Relaxed point defects in TeSe4MgBe4 (Cc)

Each is one defect in a periodic cell, named by the atoms that it adds and removes. Nearby atoms may have rearranged, and its site needn't be the most stable one. Unless it was free, the lattice is the bulk crystal's, which may come from another functional.

N in place of one Se atom (Be24Mg6NSe23Te6, charge +1), loosely relaxed in r2SCAN+rVV10:
60
Lattice="-3.7645 0 9.1568 -6.5273 -9.9239 0.0199 6.5273 -9.9239 -0.0199" pbc="T T T"
Te -0.004 -17.164 0.509
Be -2.249 -11.013 0.785
Be -2.275 -4.364 0.774
Be 4.127 -7.664 0.862
Se -3.098 -15.528 1.087
Se 3.597 -12.135 1.074
Se -3.024 -8.92 1.147
N 0.178 -15.162 1.426
Be 1.592 -11.654 1.668
Se -6.045 -10.853 1.663
Se 0.408 -7.597 1.673
Be 1.289 -5.543 1.711
Be -5.145 -8.828 1.889
Be -1.303 -14.694 2.12
Be -1.718 -7.654 2.438
Se -2.15 -12.374 2.536
Be -1.611 -1.038 2.466
Se 4.139 -8.892 2.731
Se -2.45 -5.537 2.651
Mg 1.477 -15.417 3.088
Mg -4.598 -12.185 3.365
Mg 1.699 -8.785 3.498
Se 1.105 -11.299 3.717
Se 1.064 -4.649 3.736
Se -5.419 -7.939 3.876
Be -1.11 -11.275 4.168
Be -1.136 -4.621 4.243
Be -1.083 -17.843 4.314
Te -1.786 -15.521 4.535
Te -1.797 -8.919 4.572
Te -1.792 -2.284 4.58
Be -4.108 -15.439 5.341
Be 2.411 -12.24 5.304
Be -4.128 -8.867 5.411
Se -4.865 -10.962 5.633
Se -4.911 -4.378 5.562
Se 1.668 -7.6 5.782
Be -0.534 -14.277 6.245
Se -1.418 -12.233 6.162
Se -1.449 -5.635 6.201
Be -7.022 -10.996 6.291
Se -7.912 -8.927 6.302
Be -0.555 -7.674 6.302
Be 3.027 -9.064 6.572
Be -3.521 -12.142 6.937
Be -3.573 -5.544 6.947
Se 2.309 -10.986 7.202
Se -4.219 -14.224 7.262
Se -4.25 -7.653 7.284
Mg -0.134 -10.984 7.946
Mg -6.668 -14.315 8.005
Mg -6.684 -7.601 8.123
Se -0.879 -15.075 8.346
Se -7.31 -11.869 8.319
Se -0.794 -8.568 8.332
Be -2.947 -1.977 8.849
Be -2.981 -8.576 8.862
Be -3.035 -14.887 9.048
Te -3.669 -10.965 9.131
Te -3.722 -4.307 9.132

N in place of one Se atom (Be24Mg6NSe23Te6, charge -1), loosely relaxed in r2SCAN+rVV10:
60
Lattice="-3.7645 0 9.1568 -6.5273 -9.9239 0.0199 6.5273 -9.9239 -0.0199" pbc="T T T"
Te 0.081 -17.498 0.048
Te 0.074 -11.003 0.008
Be 0.694 -14.947 0.173
Be -2.257 -10.976 0.756
Be 4.268 -7.671 0.756
Be -2.245 -4.361 0.776
Se -2.899 -15.49 1.116
Se 3.451 -12.259 1.121
Se -3.011 -8.903 1.111
N 0.439 -14.203 1.63
Be 1.088 -12.679 1.671
Se -6.083 -10.933 1.686
Be -5.203 -8.866 1.734
Se 0.462 -7.612 1.67
Be 1.428 -5.565 1.709
Be -1.134 -14.245 2.167
Be -1.686 -7.665 2.43
Be -1.703 -1.11 2.428
Se -2.255 -12.243 2.6
Se 4.186 -8.894 2.649
Se -2.412 -5.558 2.667
Mg 1.488 -15.242 3.117
Mg -4.682 -12.19 3.413
Mg 1.751 -8.944 3.431
Se 1.056 -11.403 3.678
Se -5.447 -7.88 3.725
Se 1.078 -4.672 3.741
Be -1.091 -11.256 4.244
Be -1.129 -4.618 4.25
Be -1.098 -17.816 4.269
Te -1.756 -15.466 4.549
Te -1.797 -8.903 4.575
Te -1.837 -2.281 4.601
Be 2.332 -12.201 5.342
Be -4.163 -8.824 5.32
Be -4.11 -15.466 5.373
Se -4.895 -10.926 5.633
Se -4.912 -4.375 5.638
Se 1.651 -7.644 5.658
Se -1.449 -12.225 6.224
Se -1.433 -5.617 6.224
Be -0.553 -14.285 6.324
Be -7.063 -10.963 6.288
Se -7.948 -8.912 6.257
Be -0.529 -7.664 6.28
Be -3.534 -18.729 7.031
Be -3.577 -12.145 6.99
Be -3.559 -5.557 6.975
Se 2.29 -10.942 7.226
Se -4.191 -14.265 7.305
Se -4.233 -7.677 7.251
Mg -6.631 -14.299 8.024
Mg -0.138 -11.034 8.055
Mg -6.678 -7.625 8.055
Se -7.345 -11.86 8.318
Se -0.801 -8.574 8.31
Se -0.871 -15.13 8.39
Be -2.995 -1.994 8.84
Be -2.978 -8.64 8.864
Te -3.662 -4.353 9.155
